Relaxed structures: Fm-3m PrH2(110) on Fm-3m LaH2(110)

2 cells of PrH2(110) on 2 of LaH2(110), with [1-12] along [1-1-2]; the film is strained by +2.0% and +2.0% in the plane and −0.9% along its normal. The learned potential PET-MAD placed the film on the substrate, for up to three pairs of terminations. DFT then relaxed up to 6 Å on each side of the interface, with the rest of the substrate held and the rest of the film rigid, and the same atoms of each slab alone.

The interface (48 H, 12 La and 12 Pr atoms), relaxed in r2SCAN+rVV10:
72
Lattice="3.9957 5.6508 0 -3.9957 5.6508 0 0 0 35.84" pbc="T T F"
H 0.001 1.511 6.929
H -0.003 4.144 6.932
H 0.001 7.161 6.929
H -0.003 9.795 6.932
La -1.995 2.832 7.164
La 2.001 2.832 7.164
La -0.003 5.653 8.903
La 3.992 5.653 8.903
H -2.003 4.267 8.952
H 1.993 4.267 8.952
H -2.006 7.042 8.954
H 1.989 7.042 8.954
H -0.003 1.398 10.95
La -1.998 2.827 10.945
La 1.998 2.827 10.945
H -0.003 7.049 10.95
H -0.005 4.256 10.951
H -0.005 9.907 10.951
La 0.001 0.002 12.945
H -1.997 4.236 12.938
H 1.999 4.236 12.938
La 0.001 5.652 12.945
H -1.997 7.069 12.938
H 1.999 7.069 12.938
H 0.003 1.417 14.946
La -1.995 2.827 14.943
H 0.003 4.236 14.945
H 0.003 7.068 14.946
La -1.995 8.477 14.943
H 0.003 9.887 14.945
H -1.993 4.231 16.949
H 2.003 4.231 16.949
La -3.991 5.652 16.939
La 0.005 5.652 16.939
H -1.993 7.073 16.949
H 2.003 7.073 16.949
H 0.006 1.444 18.919
Pr -1.991 2.826 18.91
H 0.006 4.209 18.919
H 0.006 7.095 18.919
Pr -1.991 8.477 18.91
H 0.006 9.859 18.919
H -1.99 4.262 20.857
H 2.006 4.262 20.857
Pr -3.988 5.652 20.852
Pr 0.008 5.652 20.852
H -1.99 7.041 20.857
H 2.006 7.041 20.856
H 0.009 1.433 22.804
Pr -1.989 2.826 22.804
H 0.009 4.22 22.804
H 0.009 7.083 22.804
Pr -1.989 8.477 22.804
H 0.009 9.87 22.804
H -1.99 4.222 24.728
H 2.006 4.222 24.728
Pr -3.985 5.651 24.73
Pr 0.011 5.651 24.73
H -1.992 7.079 24.727
H 2.004 7.079 24.727
H 0.006 1.441 26.719
H 0.003 4.212 26.718
H 0.006 7.092 26.719
H 0.003 9.863 26.718
Pr -1.99 2.825 26.765
Pr -1.99 8.476 26.765
Pr -3.981 5.655 28.504
Pr 0.015 5.655 28.504
H -1.985 4.335 28.744
H 2.01 4.335 28.744
H -1.989 6.965 28.74
H 2.007 6.965 28.74

The strained slab of Fm-3m PrH2(110) alone (24 H and 12 Pr atoms), relaxed in r2SCAN+rVV10:
36
Lattice="3.9957 5.6508 0 -3.9957 5.6508 0 0 0 23.04" pbc="T T F"
H 0.015 1.506 6.676
H 0.015 4.141 6.675
H 0.015 7.157 6.676
H 0.015 9.791 6.675
Pr -1.983 2.823 6.888
Pr -1.983 8.474 6.888
H -1.983 4.278 8.627
H 2.013 4.278 8.627
Pr -3.981 5.648 8.596
Pr 0.015 5.648 8.596
H -1.983 7.019 8.627
H 2.013 7.019 8.627
H 0.016 1.412 10.589
Pr -1.982 2.823 10.593
H 0.016 4.234 10.589
H 0.016 7.063 10.589
Pr -1.982 8.474 10.593
H 0.016 9.885 10.589
H -1.983 4.219 12.517
H 2.013 4.219 12.517
Pr -3.977 5.648 12.519
Pr 0.018 5.648 12.519
H -1.984 7.075 12.516
H 2.011 7.076 12.516
H 0.014 1.438 14.508
H 0.011 4.209 14.506
H 0.014 7.088 14.508
H 0.011 9.86 14.506
Pr -1.982 2.822 14.553
Pr -1.982 8.473 14.553
Pr -3.974 5.652 16.292
Pr 0.022 5.652 16.292
H -1.978 4.332 16.533
H 2.018 4.332 16.533
H -1.981 6.962 16.528
H 2.014 6.962 16.528
